Relaxed structures: Pmmn CuTe(001) on P4/nmm PbBrF(001)

4 cells of CuTe(001) on 3 of PbBrF(001), with [010] along [100]; the film is strained by +4.8% and −2.0% in the plane and −1.8% along its normal. The learned potential PET-MAD placed the film on the substrate, for up to three pairs of terminations. DFT then relaxed up to 6 Å on each side of the interface, with the rest of the substrate held and the rest of the film rigid, and the same atoms of each slab alone.

The interface (18 Br, 16 Cu, 18 F, 18 Pb and 16 Te atoms), relaxed in r2SCAN+rVV10:
86
Lattice="4.1742 0 0 0 12.5228 0 0 0 48" pbc="T T F"
Br 2.091 0.005 6.892
Br 2.091 4.18 6.892
Br 2.091 8.354 6.892
Pb 4.17 2.081 8.168
Pb 4.17 6.255 8.168
Pb 4.17 10.43 8.168
F 0.002 0.003 9.632
F 2.092 2.089 9.63
F 0.002 4.177 9.632
F 2.092 6.263 9.63
F 0.002 8.352 9.632
F 2.092 10.438 9.63
Pb 2.087 0.002 11.089
Pb 2.087 4.176 11.089
Pb 2.087 8.35 11.089
Br 0 2.087 12.3
Br 0 6.261 12.3
Br 0 10.436 12.3
Br 2.087 0 14.561
Br 2.087 4.174 14.561
Br 2.087 8.348 14.561
Pb 0 2.087 15.753
Pb 0 6.261 15.753
Pb 0 10.436 15.753
F 0 0 17.205
F 2.087 2.087 17.205
F 0 4.174 17.205
F 2.087 6.261 17.205
F 0 8.348 17.205
F 2.087 10.436 17.205
Pb 2.087 0 18.658
Pb 2.087 4.174 18.658
Pb 2.087 8.348 18.658
Br 0 2.087 19.85
Br 0 6.261 19.85
Br 0 10.436 19.85
Br 2.087 0 22.11
Br 2.087 4.174 22.11
Br 2.087 8.348 22.11
Pb 4.171 2.086 23.301
Pb 4.171 6.268 23.313
Pb 4.171 10.428 23.312
F 4.173 8.35 24.75
F 2.086 2.087 24.751
F 4.172 4.176 24.76
F 2.086 6.254 24.754
F 2.087 10.44 24.753
F 4.172 12.52 24.758
Pb 2.085 4.178 26.19
Pb 2.085 8.348 26.217
Pb 2.085 12.517 26.189
Br 4.172 2.084 27.416
Br 4.173 6.283 27.427
Br 4.173 10.413 27.426
Te 2.086 5.213 30.543
Te 2.086 8.369 30.48
Te 2.085 11.52 30.539
Te 2.085 2.11 30.623
Cu 4.173 5.235 32.112
Cu 4.173 8.357 32.05
Cu 4.172 11.519 32.109
Cu 4.172 2.101 32.18
Cu 2.086 6.808 32.695
Cu 2.086 9.927 32.688
Cu 2.085 0.514 32.77
Cu 2.086 3.701 32.771
Te 4.173 0.528 34.335
Te 4.173 3.687 34.332
Te 4.173 6.82 34.269
Te 4.173 9.917 34.257
Te 2.086 2.106 37.393
Te 2.086 5.236 37.393
Te 2.086 8.367 37.393
Te 2.086 11.498 37.393
Cu 0.003 2.115 38.969
Cu 0.003 5.245 38.969
Cu 0.003 8.376 38.969
Cu 0.003 11.507 38.969
Cu 2.084 0.542 39.583
Cu 2.084 3.673 39.583
Cu 2.084 6.803 39.583
Cu 2.084 9.934 39.583
Te 4.167 0.539 41.17
Te 4.167 3.67 41.17
Te 4.167 6.801 41.17
Te 4.167 9.931 41.17

The strained slab of Pmmn CuTe(001) alone (16 Cu and 16 Te atoms), relaxed in r2SCAN+rVV10:
32
Lattice="4.1742 0 0 0 12.5228 0 0 0 24" pbc="T T F"
Te 2.088 2.107 6.71
Te 2.088 5.238 6.71
Te 2.088 8.369 6.71
Te 2.088 11.5 6.71
Cu 0.001 2.107 8.283
Cu 0.001 5.238 8.283
Cu 0.001 8.369 8.283
Cu 0.001 11.499 8.283
Cu 2.088 0.543 8.894
Cu 2.088 3.673 8.894
Cu 2.088 6.804 8.894
Cu 2.088 9.935 8.894
Te 0.001 0.542 10.461
Te 0.001 3.673 10.461
Te 0.001 6.804 10.461
Te 0.001 9.935 10.461
Te 2.087 2.109 13.496
Te 2.087 5.239 13.496
Te 2.087 8.37 13.496
Te 2.087 11.501 13.496
Cu 0.004 2.118 15.073
Cu 0.004 5.248 15.073
Cu 0.004 8.379 15.073
Cu 0.004 11.51 15.073
Cu 2.085 0.545 15.686
Cu 2.085 3.676 15.686
Cu 2.085 6.806 15.686
Cu 2.085 9.937 15.686
Te 4.168 0.542 17.274
Te 4.168 3.673 17.274
Te 4.168 6.804 17.274
Te 4.168 9.935 17.274
